Relaxed surfaces of C5Ti6GaSb (P21/m)

Miller indices refer to the conventional cell with roughly a = 5.4 Å, b = 3.1 Å, c = 19.1 Å, beta = 90.0°. A slab's termination, or an adsorbate's site, needn't be the most stable one. Unless it was free, the lattice is the bulk crystal's, which may come from another functional.

A (001) slab (10 C, 2 Ga, 2 Sb and 12 Ti atoms), relaxed in r2SCAN:
26
Lattice="3.1072 0 0 0 5.3697 0 0 0 31.2609" pbc="T T F"
Sb 0.777 1.259 7.139
Ga 2.33 4.062 7.486
Ti 2.33 0.462 9.575
Ti 0.777 3.123 9.557
C 2.33 2.24 10.625
C 0.777 4.922 10.615
Ti 0.777 1.343 11.983
Ti 2.33 4.029 11.978
C 2.33 0.448 13.144
C 0.777 3.133 13.142
Ti 2.33 2.238 14.411
Ti 0.777 4.923 14.411
C 0.777 1.343 15.63
C 2.33 4.027 15.63
Ti 0.777 3.132 16.85
Ti 2.33 0.447 16.85
C 2.33 2.236 18.119
C 0.777 4.921 18.117
Ti 0.777 1.341 19.283
Ti 2.33 4.026 19.278
C 2.33 0.447 20.646
C 0.777 3.13 20.636
Ti 2.33 2.246 21.704
Ti 0.777 4.907 21.686
Ga 0.777 1.308 23.775
Sb 2.33 4.111 24.122

A (11-3) slab (50 C, 10 Ga, 10 Sb and 60 Ti atoms), relaxed in r2SCAN with the first 54 atoms held:
130
Lattice="6.2039 0 0 1.5268 20.7186 0 0 0 28.1736" pbc="T T F"
C 2.319 1.57 11.595
C 5.42 1.57 11.594
Ti 0.766 3.045 11.945
Ti 3.868 3.043 11.946
C 2.315 4.561 12.277
C 5.417 4.559 12.278
Sb 2.318 13.618 12.35
Ga 5.395 13.758 12.275
Ti 3.85 16.002 12.305
Ti 6.948 15.992 12.307
Ti 0.763 5.984 12.65
Ti 3.864 5.984 12.649
C 2.294 17.326 12.717
C 5.399 17.325 12.719
C 2.31 7.58 12.947
C 5.416 7.579 12.95
Ti 3.846 18.921 13.017
Ti 6.946 18.921 13.017
Sb 5.392 11.287 13.317
Ti 0.761 8.913 13.36
Ti 3.86 8.903 13.362
Ga 2.314 11.147 13.391
C 2.293 20.346 13.388
C 5.394 20.344 13.389
Ti 2.315 1.144 13.721
Ti 5.417 1.142 13.722
C 0.763 2.617 14.072
C 3.864 2.617 14.072
Ti 2.312 4.089 14.423
Ti 5.413 4.091 14.422
C 0.759 5.608 14.755
C 3.861 5.606 14.756
Sb 6.965 14.665 14.827
Ga 3.839 14.805 14.753
Ti 2.293 17.049 14.782
Ti 5.392 17.039 14.784
Ti 2.308 7.031 15.126
Ti 5.411 7.031 15.127
C 3.843 18.372 15.197
C 6.941 18.373 15.194
C 0.754 8.627 15.425
C 3.86 8.626 15.427
Ti 2.289 19.968 15.495
Ti 5.39 19.968 15.494
Ti 2.304 9.95 15.839
Ti 5.409 9.959 15.837
Sb 3.836 12.334 15.794
C 2.311 0.672 15.867
C 5.414 0.674 15.866
Ga 6.962 12.194 15.869
Ti 0.758 2.191 16.198
Ti 3.861 2.189 16.199
C 2.308 3.663 16.549
C 5.411 3.663 16.55
Ti 3.836 14.263 7.335
Ti 6.927 14.152 7.567
C 2.27 15.412 7.672
C 5.4 15.427 7.66
Ti 6.944 16.959 8.247
Ti 3.84 16.979 8.259
C 2.289 18.358 8.452
C 5.393 18.36 8.452
Ti 3.844 19.838 8.926
Ti 6.945 19.834 8.924
C 0.765 0.588 9.131
C 3.868 0.587 9.133
Sb 3.924 12.407 9.208
Ti 2.317 2.02 9.581
Ti 5.419 2.018 9.58
C 0.766 3.542 9.812
C 3.867 3.54 9.812
Ti 2.308 14.942 9.831
Ti 5.376 14.963 9.832
Ga 6.843 12.715 9.997
Ti 2.316 4.921 10.248
Ti 5.417 4.921 10.249
C 3.838 16.344 10.255
C 6.947 16.323 10.256
Sb 0.796 10.082 10.432
C 0.763 6.504 10.477
C 3.867 6.514 10.462
Ti 2.295 17.882 10.605
Ti 5.395 17.884 10.606
Ga 3.827 10.079 10.67
Ti 5.418 7.779 10.845
Ti 2.313 7.778 10.852
C 3.844 19.342 10.932
C 6.945 19.338 10.933
Ti 0.766 0.099 11.297
Ti 3.868 0.1 11.297
Ti 0.756 5.133 16.849
Ti 3.857 5.135 16.849
C 2.305 6.612 17.218
C 5.407 6.614 17.216
Ti 3.846 18.172 17.347
Ti 6.949 18.187 17.327
Ti 0.755 8.058 17.541
Ti 3.853 8.062 17.541
Sb 5.452 15.786 17.546
Ga 2.327 15.908 17.475
C 2.291 19.457 17.679
C 5.396 19.459 17.67
Ti 2.313 0.318 17.898
Ti 5.414 0.32 17.898
C 2.304 9.611 17.901
C 5.394 9.615 17.897
C 0.76 1.698 18.333
C 3.861 1.699 18.333
Ti 3.86 10.98 18.311
Ti 6.944 10.952 18.303
Sb 2.254 13.36 18.339
Ga 5.496 13.292 18.549
Ti 2.308 3.221 18.566
Ti 5.41 3.222 18.566
C 0.754 4.654 19.017
C 3.856 4.654 19.018
Ti 2.304 6.129 19.228
Ti 5.405 6.128 19.226
C 0.742 7.614 19.7
C 3.849 7.613 19.703
Ti 2.299 9.027 19.91
Ti 5.397 9.008 19.914
Sb 3.608 16.798 20.048
Ga 6.855 16.745 20.205
C 3.811 10.591 20.406
C 6.93 10.584 20.425
Ti 2.257 11.88 20.713
Ti 5.368 11.83 20.772
Ga 3.795 14.178 20.867
Sb 6.788 14.132 21.338

A (102) slab (30 C, 6 Ga, 6 Sb and 36 Ti atoms), relaxed in r2SCAN:
78
Lattice="3.1072 0 0 0 21.904 0 0 0 28.2409" pbc="T T F"
Ga 0.777 7.693 7.32
Ti 2.33 9.985 7.439
C 0.777 11.28 7.608
Ti 2.33 12.893 7.964
C 0.777 14.305 8.033
Ti 2.33 15.818 8.342
C 0.777 17.297 8.374
Sb 0.777 5.123 8.484
Ti 2.33 18.762 8.637
C 0.777 20.291 8.648
C 0.777 1.409 8.861
Ti 2.33 21.707 8.885
Ti 2.33 2.726 9.036
Ti 0.777 11.146 9.772
Sb 2.33 8.736 9.886
C 2.33 12.528 10.033
Ti 0.777 14.103 10.239
C 2.33 15.577 10.402
Ti 0.777 17.082 10.586
C 2.33 18.592 10.698
Ti 0.777 20.077 10.865
C 2.33 21.619 10.943
Ti 0.777 1.175 11.099
C 2.33 2.795 11.133
Ga 2.33 6.347 11.051
Ti 0.777 4.146 11.362
Ti 2.33 12.427 12.132
Ga 0.777 10.203 12.282
C 0.777 13.804 12.42
Ti 2.33 15.395 12.544
C 0.777 16.869 12.724
Ti 2.33 18.4 12.86
C 0.777 19.92 12.978
Ti 2.33 21.425 13.117
C 0.777 1.071 13.215
Ti 2.33 2.53 13.384
C 0.777 4.15 13.449
Sb 0.777 7.863 13.485
Ti 2.33 5.512 13.724
Ti 0.777 13.757 14.517
Sb 2.33 11.406 14.756
C 2.33 15.119 14.792
Ti 0.777 16.739 14.857
C 2.33 18.198 15.025
Ti 0.777 19.748 15.124
C 2.33 21.253 15.263
Ti 0.777 0.869 15.381
C 2.33 2.4 15.517
Ti 0.777 3.874 15.697
C 2.33 5.465 15.821
Ga 2.33 9.065 15.959
Ti 0.777 6.842 16.109
Ti 2.33 15.123 16.879
C 0.777 16.474 17.108
Ti 2.33 18.094 17.141
Ga 0.777 12.922 17.189
C 0.777 19.554 17.298
Ti 2.33 21.096 17.376
C 0.777 0.677 17.543
Ti 2.33 2.187 17.655
C 0.777 3.692 17.839
Ti 2.33 5.166 18.002
C 0.777 6.741 18.208
Sb 0.777 10.533 18.355
Ti 2.33 8.123 18.469
Ti 0.777 16.543 19.205
C 2.33 17.86 19.38
Ti 0.777 19.466 19.356
Ti 0.777 0.507 19.604
C 2.33 20.882 19.593
Sb 2.33 14.146 19.757
C 2.33 1.972 19.867
Ti 0.777 3.451 19.899
C 2.33 4.964 20.208
Ti 0.777 6.376 20.277
C 2.33 7.989 20.633
Ti 0.777 9.284 20.802
Ga 2.33 11.576 20.921

A (11-3) slab (50 C, 10 Ga, 10 Sb and 60 Ti atoms), relaxed in r2SCAN:
130
Lattice="6.2039 0 0 1.5268 20.7186 0 0 0 27.0874" pbc="T T F"
C 5.402 19.457 7.503
Sb 0.892 10.57 7.679
Ti 2.444 0.023 7.879
Ti 5.305 0.024 7.876
Ga 3.845 10.666 7.889
C 0.772 1.393 8.013
C 3.874 1.445 8.109
Ti 5.426 12.904 8.216
Ti 2.314 12.956 8.165
Ti 2.315 2.833 8.503
Ti 5.436 2.834 8.505
Sb 3.917 7.978 8.453
C 3.87 14.189 8.538
C 6.96 14.198 8.508
C 0.777 4.392 8.652
C 3.876 4.387 8.662
Ga 0.717 8.044 8.793
Ti 2.33 5.68 8.987
Ti 5.427 5.68 8.997
Ti 2.302 15.78 9.028
Ti 5.399 15.757 9.017
C 3.826 17.139 9.236
C 6.981 17.139 9.244
Ti 5.402 18.71 9.427
Ti 2.3 18.621 9.703
C 3.833 20.155 9.852
C 6.97 20.154 9.852
Ti 0.772 0.907 10.233
Ti 3.875 0.955 10.288
Ga 2.235 11.604 10.422
C 2.321 2.447 10.517
C 5.429 2.445 10.514
Sb 5.437 11.499 10.551
Ti 3.845 13.865 10.642
Ti 6.956 13.886 10.639
Ti 0.774 3.891 10.86
Ti 3.872 3.903 10.865
C 5.398 15.238 11.048
C 2.327 5.493 11.076
C 5.428 5.484 11.082
C 2.306 15.21 11.067
Ti 3.875 6.821 11.439
Ga 5.441 9.019 11.415
Sb 2.366 9.151 11.364
Ti 3.881 16.796 11.393
Ti 6.919 16.798 11.396
Ti 0.774 6.811 11.47
C 2.296 18.243 11.696
C 5.402 18.234 11.709
Ti 3.862 19.732 12.021
Ti 6.941 19.732 12.019
C 0.771 0.513 12.321
C 3.873 0.514 12.322
Ti 5.429 1.998 12.648
Ti 2.317 1.999 12.657
C 0.771 3.52 12.942
C 3.874 3.526 12.942
Sb 3.884 12.571 13.139
Ga 6.964 12.709 13.064
Ti 2.297 14.924 13.125
Ti 5.402 14.926 13.136
Ti 2.321 4.971 13.269
Ti 5.42 4.956 13.267
C 0.774 6.551 13.546
C 3.869 6.562 13.537
C 3.844 16.261 13.541
C 6.953 16.25 13.55
Ti 2.297 17.841 13.819
Ti 5.402 17.855 13.82
Sb 6.938 10.241 13.949
Ti 2.321 7.888 13.963
Ti 5.42 7.885 13.951
Ga 3.858 10.103 14.024
C 3.847 19.292 14.146
C 6.948 19.286 14.146
Ti 0.774 0.094 14.431
Ti 3.867 0.095 14.439
C 2.321 1.58 14.766
C 5.423 1.579 14.765
Ti 0.756 3.08 15.066
Ti 3.881 3.08 15.068
C 2.322 4.569 15.391
C 5.42 4.578 15.378
Ti 3.844 16.001 15.617
Ti 6.947 15.991 15.648
Ti 0.737 6.016 15.694
Ti 3.903 6.014 15.691
Sb 2.253 13.661 15.723
Ga 5.381 13.793 15.672
C 2.312 7.602 16.021
C 5.424 7.573 16.04
C 2.291 17.319 16.012
C 5.394 17.328 16.005
Ti 3.844 18.921 16.228
Ti 6.95 18.909 16.223
Ti 0.773 8.947 16.445
Ti 3.866 8.926 16.448
Sb 5.385 11.312 16.536
C 2.297 20.365 16.57
C 5.393 20.367 16.573
Ga 2.383 11.208 16.665
Ti 5.42 1.138 16.799
Ti 2.319 1.186 16.855
C 0.785 2.657 17.235
C 3.852 2.658 17.235
Ti 2.318 4.191 17.384
Ti 5.42 4.102 17.66
C 3.841 5.673 17.843
C 0.792 5.672 17.851
Ti 2.317 7.032 18.06
Ti 5.423 7.054 18.07
Ti 2.288 17.131 18.101
Ti 5.395 17.132 18.09
Ga 3.902 14.768 18.294
C 3.842 18.42 18.435
C 6.946 18.425 18.425
C 0.748 8.623 18.549
C 3.862 8.614 18.58
Sb 6.905 14.834 18.635
Ti 2.303 19.979 18.584
Ti 5.386 19.978 18.582
Ti 2.305 9.856 18.923
Ti 5.396 9.908 18.872
C 5.421 0.648 18.978
C 2.32 0.7 19.075
Ti 0.648 2.07 19.209
Ti 3.991 2.069 19.211
Ga 6.977 12.146 19.199
Sb 3.726 12.242 19.408
C 5.42 3.354 19.584

A (103) slab (30 C, 6 Ga, 6 Sb and 36 Ti atoms), relaxed in r2SCAN:
78
Lattice="3.1072 0 0 0 24.9811 0 0 0 27.4048" pbc="T T F"
Sb 0.777 3.5 6.954
Ti 2.33 1.204 7.952
C 0.777 24.859 8.019
C 0.777 21.865 8.404
Ti 2.33 23.298 8.353
C 0.777 18.889 8.738
Ti 2.33 20.374 8.701
Ga 2.33 5.262 9.034
C 0.777 15.91 9.005
Ti 2.33 17.446 9.009
Ti 2.33 11.593 9.195
C 0.777 12.889 9.168
Ti 2.33 14.527 9.216
Ga 0.777 9.328 9.338
Ti 0.777 3.049 9.916
C 2.33 1.69 9.981
Ti 0.777 0.093 10.259
C 2.33 23.619 10.393
Ti 0.777 22.098 10.62
C 2.33 20.613 10.754
Ti 0.777 19.117 10.956
Sb 0.777 7.179 11.09
C 2.33 17.611 11.077
Ti 0.777 16.145 11.217
Ti 0.777 13.169 11.318
C 2.33 14.568 11.326
Sb 2.33 10.851 11.823
C 0.777 3.495 11.946
Ti 2.33 4.889 11.908
Ti 2.33 1.892 12.218
C 0.777 0.424 12.344
Ti 2.33 23.867 12.556
C 0.777 22.368 12.72
Ti 2.33 20.856 12.909
C 0.777 19.329 13.084
Ti 2.33 17.846 13.223
Ga 2.33 8.765 13.394
Ti 2.33 14.869 13.41
C 0.777 16.263 13.422
C 2.33 5.254 13.983
Ti 0.777 6.647 13.995
Ga 0.777 12.752 14.011
Ti 0.777 3.67 14.182
C 2.33 2.187 14.32
Ti 0.777 0.661 14.496
C 2.33 24.13 14.685
Ti 0.777 22.63 14.849
C 2.33 21.092 15.061
Ti 0.777 19.625 15.186
Ti 0.777 16.628 15.496
C 2.33 18.022 15.459
Sb 0.777 10.665 15.582
C 0.777 6.949 16.079
Ti 2.33 8.347 16.087
Ti 2.33 5.372 16.188
C 0.777 3.906 16.328
Sb 2.33 14.337 16.315
Ti 2.33 2.399 16.449
C 0.777 0.903 16.65
Ti 2.33 24.4 16.785
C 0.777 22.878 17.012
Ti 2.33 21.423 17.146
C 0.777 19.827 17.424
Ti 2.33 18.467 17.489
Ga 2.33 12.188 18.067
Ti 0.777 6.99 18.189
C 2.33 8.628 18.236
Ti 0.777 9.924 18.209
Ti 0.777 4.071 18.396
C 2.33 5.606 18.4
Ga 0.777 16.254 18.371
Ti 0.777 1.142 18.704
C 2.33 2.627 18.667
C 2.33 24.633 19
Ti 0.777 23.199 19.052
C 2.33 21.639 19.386
Ti 0.777 20.313 19.453
Sb 2.33 18.016 20.451

A (103) slab (30 C, 6 Ga, 6 Sb and 36 Ti atoms), relaxed in r2SCAN:
78
Lattice="3.1072 0 0 0 24.9811 0 0 0 27.2451" pbc="T T F"
Ga 2.33 5.073 7.107
C 2.33 1.616 7.933
Ti 0.777 2.937 7.87
Ti 0.777 0.046 8.271
C 2.33 23.601 8.325
Ti 0.777 22.104 8.622
C 2.33 20.625 8.663
Sb 0.777 7.031 8.783
C 2.33 17.65 8.93
Ti 0.777 19.179 8.936
Ti 0.777 13.325 9.11
C 2.33 14.632 9.09
Ti 0.777 16.266 9.137
Sb 2.33 10.982 9.44
C 0.777 3.407 9.91
Ti 2.33 4.778 9.87
Ti 2.33 1.826 10.181
C 0.777 0.367 10.31
Ti 2.33 23.828 10.541
C 0.777 22.345 10.675
Ti 2.33 20.848 10.879
Ga 2.33 8.76 10.997
C 0.777 19.34 11.004
Ti 2.33 17.876 11.147
Ti 2.33 14.9 11.21
C 0.777 16.3 11.252
Ga 0.777 12.71 11.698
Ti 0.777 6.627 11.801
C 2.33 5.226 11.875
Ti 0.777 3.618 12.14
C 2.33 2.153 12.268
Ti 0.777 0.616 12.476
C 2.33 24.1 12.641
Ti 0.777 22.584 12.83
C 2.33 21.058 13.005
Ti 0.777 19.572 13.15
Sb 0.777 10.638 13.276
Ti 0.777 16.592 13.351
C 2.33 17.981 13.356
C 0.777 7 13.889
Ti 2.33 8.389 13.894
Sb 2.33 14.343 13.969
Ti 2.33 5.409 14.095
C 0.777 3.923 14.24
Ti 2.33 2.397 14.415
C 0.777 0.881 14.604
Ti 2.33 24.365 14.769
C 0.777 22.829 14.977
Ti 2.33 21.363 15.105
Ti 2.33 18.354 15.444
C 0.777 19.755 15.37
Ga 2.33 12.271 15.547
C 2.33 8.682 15.993
Ti 0.777 10.081 16.035
Ti 0.777 7.105 16.098
C 2.33 5.641 16.241
Ga 0.777 16.221 16.248
Ti 0.777 4.133 16.366
C 2.33 2.637 16.57
Ti 0.777 1.153 16.704
C 2.33 24.614 16.935
Ti 0.777 23.155 17.064
C 2.33 21.574 17.335
Ti 0.777 20.203 17.376
Sb 0.777 13.999 17.806
Ti 2.33 8.715 18.109
Ti 2.33 11.656 18.135
C 0.777 10.349 18.155
Ti 2.33 5.802 18.309
C 0.777 7.331 18.315
Sb 2.33 17.951 18.462
Ti 2.33 2.877 18.623
C 0.777 4.357 18.582
C 0.777 1.381 18.92
Ti 2.33 24.936 18.975
C 0.777 23.365 19.312
Ti 2.33 22.045 19.375
Ga 0.777 19.908 20.138
